Relaxed structures: Fm-3m Pt(111) on Im-3m Nb(111)

3 cells of Pt(111) on 1 of Nb(111), with [11-2] along [10-1]; the film is strained by −3.3% and −3.3% in the plane and +4.6% along its normal. The learned potential PET-MAD placed the film on the substrate, for up to three pairs of terminations. DFT then relaxed up to 6 Å on each side of the interface, with the rest of the substrate held and the rest of the film rigid, and the same atoms of each slab alone.

The interface (Nb13Pt18), relaxed in r2SCAN+rVV10:
31
Lattice="4.6588 0 0 -2.3294 4.0346 0 0 0 38.4" pbc="T T F"
Nb 4.655 0.001 6.598
Nb 2.33 1.345 7.292
Nb 0.002 2.69 8.103
Nb 4.656 0.001 9.166
Nb 2.326 1.345 10.08
Nb -0.001 2.69 11.04
Nb 0 0 11.983
Nb 2.3 1.364 12.885
Nb -0.042 2.719 13.844
Nb 4.616 0.03 14.849
Nb 2.295 1.373 15.727
Nb 0.008 2.695 16.687
Nb 4.641 0.012 17.821
Pt 2.248 1.394 18.324
Pt -0.324 2.864 19.338
Pt 3.971 0.391 20.227
Pt 0.92 0.353 22.271
Pt 0.883 3.013 22.281
Pt 3.212 1.724 22.37
Pt 2.47 0.392 24.693
Pt 0.148 1.744 24.696
Pt 2.469 3.09 24.695
Pt 4.08 0.455 27.051
Pt 1.75 1.799 27.051
Pt -0.579 3.144 27.051
Pt 0.972 0.45 29.413
Pt 3.302 1.794 29.413
Pt 0.972 3.139 29.413
Pt 2.522 0.451 31.82
Pt 0.192 1.796 31.82
Pt 2.522 3.141 31.82

The slab of Im-3m Nb(111) alone (Nb13), relaxed in r2SCAN+rVV10:
13
Lattice="4.6588 0 0 -2.3294 4.0346 0 0 0 24" pbc="T T F"
Nb 4.655 0.001 6.613
Nb 2.33 1.345 7.307
Nb 0.002 2.69 8.118
Nb 4.656 0.001 9.181
Nb 2.326 1.345 10.095
Nb -0.001 2.69 11.055
Nb 0 0 11.999
Nb 2.306 1.359 12.938
Nb -0.016 2.7 13.905
Nb 4.64 0.013 14.784
Nb 2.303 1.362 15.857
Nb -0.01 2.697 16.664
Nb 4.637 0.017 17.343

The strained slab of Fm-3m Pt(111) alone (Pt18), relaxed in r2SCAN+rVV10:
18
Lattice="4.6588 0 0 -2.3294 4.0346 0 0 0 25.6" pbc="T T F"
Pt 2.606 0.525 6.864
Pt 0.276 1.87 6.864
Pt 2.606 3.215 6.864
Pt 3.935 0.148 9.263
Pt 1.605 1.493 9.263
Pt -0.724 2.837 9.263
Pt 2.823 0.917 11.637
Pt 0.494 2.262 11.637
Pt -1.836 3.607 11.637
Pt 4.085 0.415 14.015
Pt 1.756 1.76 14.015
Pt -0.573 3.105 14.015
Pt 0.978 0.41 16.376
Pt 3.307 1.755 16.376
Pt 0.978 3.1 16.376
Pt 2.527 0.411 18.784
Pt 0.198 1.756 18.784
Pt 2.527 3.101 18.784
